Relaxed structures: Fm-3m Al(100) on R-3m Ba2NF(10-14)

4 cells of Al(100) on 1 of Ba2NF(10-14), with [001] along [1-210]; the film is strained by +0.8% and +0.0% in the plane and −0.3% along its normal. The learned potential PET-MAD placed the film on the substrate, for up to three pairs of terminations. DFT then relaxed up to 6 Å on each side of the interface, with the rest of the substrate held and the rest of the film rigid, and the same atoms of each slab alone.

The interface (Al24Ba16F8N8), relaxed in r2SCAN+rVV10:
56
Lattice="3.9768 0 0 0 8.0153 0 0 0 48" pbc="T T F"
Ba 0.005 0.511 7.369
Ba 3.97 4.147 7.595
F 2.002 6.34 7.556
N 1.993 2.205 7.717
F 0.005 0.23 10.164
Ba 1.984 2.364 10.259
N 0 4.272 10.279
Ba 1.987 6.12 10.383
Ba 0 4.276 13.082
Ba 0 0.039 13.243
F 1.988 2.158 13.162
N 1.988 6.165 13.162
Ba 1.988 6.249 15.905
N 0 0.123 15.985
F 0 4.131 15.985
Ba 1.988 2.012 16.066
Ba 0 0.207 18.728
N 1.988 2.096 18.808
F 1.988 6.104 18.808
Ba 0 3.985 18.888
F 0 0.061 21.631
Ba 1.988 2.18 21.55
N 0 4.069 21.631
Ba 1.988 5.958 21.711
Ba 0.005 4.121 24.337
N 1.993 6.021 24.498
Ba 0.006 7.877 24.639
F 1.994 2 24.654
F 0.009 3.83 26.976
Ba 1.997 5.869 27.316
N 0.008 7.962 27.315
Ba 1.998 1.971 27.486
Al 0.009 7.887 29.138
Al 0.022 1.925 30.708
Al 2.01 3.876 30.673
Al 0.023 5.822 30.682
Al 0.023 7.875 32.517
Al 2.011 1.853 32.613
Al 2.011 5.889 32.601
Al 0.023 3.871 32.66
Al 2.012 7.876 34.533
Al 0.024 1.868 34.62
Al 2.012 3.867 34.599
Al 0.024 5.869 34.616
Al 2.012 1.863 36.649
Al 0.024 3.867 36.649
Al 2.012 5.87 36.649
Al 0.024 7.874 36.649
Al 0.024 1.862 38.657
Al 2.013 3.866 38.657
Al 0.024 5.869 38.657
Al 2.013 7.873 38.657
Al 2.013 1.861 40.68
Al 0.025 3.865 40.68
Al 2.013 5.868 40.68
Al 0.025 7.872 40.68

The strained slab of Fm-3m Al(100) alone (Al24), relaxed in r2SCAN+rVV10:
24
Lattice="3.9768 0 0 0 8.0153 0 0 0 24" pbc="T T F"
Al 0.028 1.851 6.92
Al 2.017 3.855 6.92
Al 0.028 5.859 6.92
Al 2.017 7.863 6.92
Al 2.016 1.851 8.925
Al 0.028 3.855 8.925
Al 2.016 5.859 8.925
Al 0.028 7.863 8.925
Al 0.028 1.851 10.925
Al 2.016 3.855 10.925
Al 0.028 5.859 10.925
Al 2.016 7.863 10.925
Al 2.016 1.851 13.007
Al 0.028 3.855 13.007
Al 2.016 5.859 13.007
Al 0.028 7.862 13.007
Al 0.028 1.85 15.015
Al 2.016 3.854 15.015
Al 0.028 5.858 15.015
Al 2.016 7.861 15.015
Al 2.017 1.849 17.038
Al 0.029 3.853 17.038
Al 2.017 5.857 17.038
Al 0.029 7.86 17.038
